Relaxed crystal structures

K2Pt(NO2)3Cl3 (P21/m), relaxed in r2SCAN+rVV10:
{"group": "P2_1/m", "cell": {"a": 6.46, "b": 7.501, "c": 10.807, "beta": 100.51}, "sites": [["K", "2e", 0.1228, 0.25, 0.117], ["K", "2e", 0.7062, 0.25, 0.4642], ["Pt", "2e", 0.3935, 0.25, 0.7548], ["N", "2e", 0.5771, 0.25, 0.9336], ["N", "4f", 0.198, 0.0543, 0.8005], ["Cl", "2e", 0.2043, 0.25, 0.5439], ["Cl", "4f", 0.3841, 0.5246, 0.3035], ["O", "2e", 0.4979, 0.25, 0.0279], ["O", "2e", 0.7657, 0.25, 0.9357], ["O", "4f", 0.142, 0.0606, 0.9022], ["O", "4f", 0.142, 0.563, 0.7236]]}

PtO2N2Cl6 (P21/c), relaxed in r2SCAN+rVV10:
{"group": "P2_1/n", "cell": {"a": 6.527, "b": 6.698, "c": 9.986, "beta": 89.94}, "sites": [["Pt", "2a", 0, 0, 0], ["Cl", "4e", 0.0339, -0.005, 0.2321], ["Cl", "4e", 0.1936, 0.2921, -0.0141], ["Cl", "4e", 0.2974, -0.1902, -0.0092], ["N", "4e", 0.4375, 0.0225, 0.1916], ["O", "4e", 0.5264, -0.0593, 0.2663]]}

BiO(NO3) (Pcca), relaxed in r2SCAN+rVV10:
{"group": "Pcca", "cell": {"a": 5.63, "b": 9.223, "c": 5.646}, "sites": [["Bi", "4c", 0, 0.1321, 0.25], ["O", "4d", 0.25, 0, 0.0141], ["N", "4c", 0, 0.6366, 0.25], ["O", "4c", 0, 0.5067, 0.25], ["O", "8f", 0.1351, 0.2896, 0.8878]]}

TlO(NO3) (Pcca), relaxed in r2SCAN+rVV10:
{"group": "Pcca", "cell": {"a": 5.514, "b": 9.071, "c": 5.526}, "sites": [["Tl", "4c", 0, 0.123, 0.25], ["O", "4d", 0.25, 0, 0.0233], ["N", "4c", 0, 0.6435, 0.25], ["O", "4c", 0, 0.5116, 0.25], ["O", "8f", 0.1391, 0.2823, 0.8924]]}

TlBiO2(NO3)2 (P2/c), relaxed in r2SCAN+rVV10:
{"group": "P2/c", "cell": {"a": 5.583, "b": 9.116, "c": 5.602, "beta": 88.97}, "sites": [["Tl", "2e", 0, 0.1261, 0.25], ["Bi", "2f", 0.5, 0.8683, 0.25], ["O", "4g", 0.2595, 0.0092, 0.0321], ["N", "2e", 0, 0.642, 0.25], ["N", "2f", 0.5, 0.359, 0.25], ["O", "2e", 0, 0.5111, 0.25], ["O", "2f", 0.5, 0.4907, 0.25], ["O", "4g", 0.1219, 0.2831, 0.9005], ["O", "4g", 0.3491, 0.7151, 0.8769]]}

Hg(NO3)2 (Ccce), relaxed in r2SCAN+rVV10:
{"group": "Ccce", "origin": 1, "cell": {"a": 5.444, "b": 13.197, "c": 5.375}, "sites": [["Hg", "4a", 0, 0, 0], ["N", "8f", 0, 0.6485, 0], ["O", "8f", 0, 0.739, 0], ["O", "16i", 0.3567, 0.0983, 0.1459]]}

TlYO2(NO3)2 (P2/c), relaxed in r2SCAN+rVV10:
{"group": "P2/c", "cell": {"a": 5.532, "b": 8.997, "c": 5.576, "beta": 89}, "sites": [["Tl", "2e", 0, 0.11, 0.25], ["Y", "2f", 0.5, 0.862, 0.25], ["O", "4g", 0.2651, 0.0132, 0.0302], ["N", "2e", 0, 0.6388, 0.25], ["N", "2f", 0.5, 0.3542, 0.25], ["O", "2e", 0, 0.5058, 0.25], ["O", "2f", 0.5, 0.4871, 0.25], ["O", "4g", 0.1443, 0.2854, 0.8801], ["O", "4g", 0.3691, 0.7208, 0.8991]]}

VO2(NO3) (P21/m), relaxed in r2SCAN+rVV10:
{"group": "P2_1/m", "cell": {"a": 4.346, "b": 5.6, "c": 7.813, "beta": 97.19}, "sites": [["V", "2e", 0.0666, 0.25, 0.8727], ["N", "2e", 0.7932, 0.25, 0.5759], ["O", "2a", 0, 0, 0], ["O", "2e", 0.4245, 0.25, 0.8546], ["O", "2e", 0.6474, 0.25, 0.4372], ["O", "4f", 0.1181, 0.5605, 0.3378]]}

NbO2(NO3) (P21/m), relaxed in r2SCAN+rVV10:
{"group": "P2_1/m", "cell": {"a": 3.92, "b": 6.383, "c": 7.601, "beta": 104.52}, "sites": [["Nb", "2e", -0.0118, 0.25, 0.8643], ["N", "2e", 0.7514, 0.25, 0.5092], ["O", "2a", 0, 0, 0], ["O", "2e", 0.4307, 0.25, 0.8394], ["O", "2e", 0.6613, 0.25, 0.3471], ["O", "4f", 0.1932, 0.5828, 0.3929]]}

TlBiO2(NO3)2 (P2221), relaxed in r2SCAN+rVV10:
{"group": "P222_1", "cell": {"a": 5.606, "b": 9.132, "c": 5.548}, "sites": [["Tl", "2c", 0, 0.1222, 0.25], ["Bi", "2d", 0.5, 0.8669, 0.25], ["O", "2a", 0.2372, 0, 0], ["O", "2a", 0.7243, 0, 0], ["N", "2c", 0, 0.6444, 0.25], ["N", "2d", 0.5, 0.3615, 0.25], ["O", "2c", 0, 0.5137, 0.25], ["O", "2d", 0.5, 0.4931, 0.25], ["O", "4e", 0.6523, 0.2876, 0.3728], ["O", "4e", 0.8756, 0.7192, 0.0982]]}

TlBiO2(NO3)2 (I212121), relaxed in r2SCAN+rVV10:
{"group": "I2_12_12_1", "cell": {"a": 5.602, "b": 18.278, "c": 5.55}, "sites": [["Tl", "4b", 0.25, 0.0614, 0], ["Bi", "4b", 0.25, 0.5662, 0], ["O", "4a", 0.0138, 0, 0.25], ["O", "4a", 0.5246, 0, 0.25], ["N", "4b", 0.25, 0.8201, 0], ["N", "4b", 0.25, 0.3214, 0], ["O", "4b", 0.25, 0.7544, 0], ["O", "4b", 0.25, 0.2561, 0], ["O", "8d", 0.9012, 0.1413, 0.1245], ["O", "8d", 0.1263, 0.8571, 0.8479]]}

InO(NO3) (Pcca), relaxed in r2SCAN+rVV10:
{"group": "Pcca", "cell": {"a": 5.321, "b": 9.122, "c": 5.327}, "sites": [["In", "4c", 0, 0.1153, 0.25], ["O", "4d", 0.25, 0, 0.0164], ["N", "4c", 0, 0.6506, 0.25], ["O", "4c", 0, 0.52, 0.25], ["O", "8f", 0.1445, 0.2749, 0.8969]]}

TlBiO2(NO3)2 (P-1), relaxed in r2SCAN+rVV10:
{"group": "P-1", "cell": {"a": 7.91, "b": 7.857, "c": 9.452, "alpha": 90.28, "beta": 89.98, "gamma": 89.72}, "sites": [["Tl", "2i", 0.8757, 0.8756, 0.1213], ["Tl", "2i", 0.3733, 0.376, 0.1182], ["Bi", "2i", 0.8739, 0.3745, 0.1268], ["Bi", "2i", 0.3763, 0.8759, 0.1256], ["O", "2i", 0.8867, 0.632, 0.0052], ["O", "2i", 0.856, 0.1169, 0.003], ["O", "2i", 0.393, 0.1275, 0.0077], ["O", "2i", 0.3654, 0.6243, 0.008], ["N", "2i", 0.1548, 0.1486, 0.3355], ["O", "2i", 0.0535, 0.1292, 0.2298], ["O", "2i", 0.3086, 0.1876, 0.3037], ["O", "2i", 0.112, 0.1269, 0.4548], ["N", "2i", 0.5909, 0.6015, 0.336], ["O", "2i", 0.6925, 0.6192, 0.2306], ["O", "2i", 0.4364, 0.5648, 0.3036], ["O", "2i", 0.633, 0.6225, 0.4556], ["N", "2i", 0.0987, 0.6438, 0.3548], ["O", "2i", 0.1045, 0.5159, 0.2718], ["O", "2i", 0.0771, 0.7917, 0.2968], ["O", "2i", 0.1178, 0.6313, 0.4802], ["N", "2i", 0.6533, 0.1047, 0.3576], ["O", "2i", 0.6454, 0.2331, 0.277], ["O", "2i", 0.6758, 0.9569, 0.2973], ["O", "2i", 0.635, 0.1146, 0.4835]]}

TlBiO2(NO3)2 (Pba2), relaxed in r2SCAN+rVV10:
{"group": "Pba2", "cell": {"a": 5.55, "b": 5.562, "c": 9.217}, "sites": [["Tl", "2a", 0, 0, 0.128], ["Bi", "2b", 0, 0.5, 0.8718], ["O", "4c", 0.2457, 0.7695, 0.002], ["N", "2b", 0, 0.5, 0.3524], ["O", "2b", 0, 0.5, 0.4816], ["O", "4c", 0.1385, 0.641, 0.2782], ["N", "2a", 0, 0, 0.6313], ["O", "2a", 0, 0, 0.5008], ["O", "4c", 0.137, 0.1399, 0.7043]]}
